Relaxed structures: K5CuSe3

Biaxial strain was applied to K5CuSe3 in the (0001) plane. Positive strain is tensile. Indices refer to the conventional cell of the ordered crystal (P-62m). The atoms and the rest of the lattice relaxed, so that the only stress is the imposed one.

K5CuSe3 (P-62m), -1.5% biaxial strain in the (0001) plane, relaxed in PBEsol (VASP):
{"group": "P-62m", "cell": {"a": 8.51, "c": 4.842}, "sites": [["Cu", "1a", 0, 0, 0], ["K", "2c", "1/3", "2/3", 0], ["K", "3g", 0, 0.2626, 0.5], ["Se", "3f", 0, 0.7208, 0]]}

K5CuSe3 (P-62m), -0.75% biaxial strain in the (0001) plane, relaxed in PBEsol (VASP):
{"group": "P-62m", "cell": {"a": 8.575, "c": 4.839}, "sites": [["Cu", "1a", 0, 0, 0], ["K", "2c", "1/3", "2/3", 0], ["K", "3g", 0, 0.2605, 0.5], ["Se", "3f", 0, 0.722, 0]]}

K5CuSe3 (P-62m), +0.75% biaxial strain in the (0001) plane, relaxed in PBEsol (VASP):
{"group": "P-62m", "cell": {"a": 8.704, "c": 4.835}, "sites": [["Cu", "1a", 0, 0, 0], ["K", "2c", "1/3", "2/3", 0], ["K", "3g", 0, 0.2563, 0.5], ["Se", "3f", 0, 0.7244, 0]]}

K5CuSe3 (P-62m), +1.5% biaxial strain in the (0001) plane, relaxed in PBEsol (VASP):
{"group": "P-62m", "cell": {"a": 8.769, "c": 4.834}, "sites": [["Cu", "1a", 0, 0, 0], ["K", "2c", "1/3", "2/3", 0], ["K", "3g", 0, 0.2542, 0.5], ["Se", "3f", 0, 0.7257, 0]]}

K5CuSe3 (P-62m), +1.5% biaxial strain in the (0001) plane, other dimensions held, relaxed in PBEsol (VASP):
{"group": "P-62m", "cell": {"a": 8.769, "c": 4.837}, "sites": [["Cu", "1a", 0, 0, 0], ["K", "2c", "1/3", "2/3", 0], ["K", "3g", 0, 0.2541, 0.5], ["Se", "3f", 0, 0.7257, 0]]}
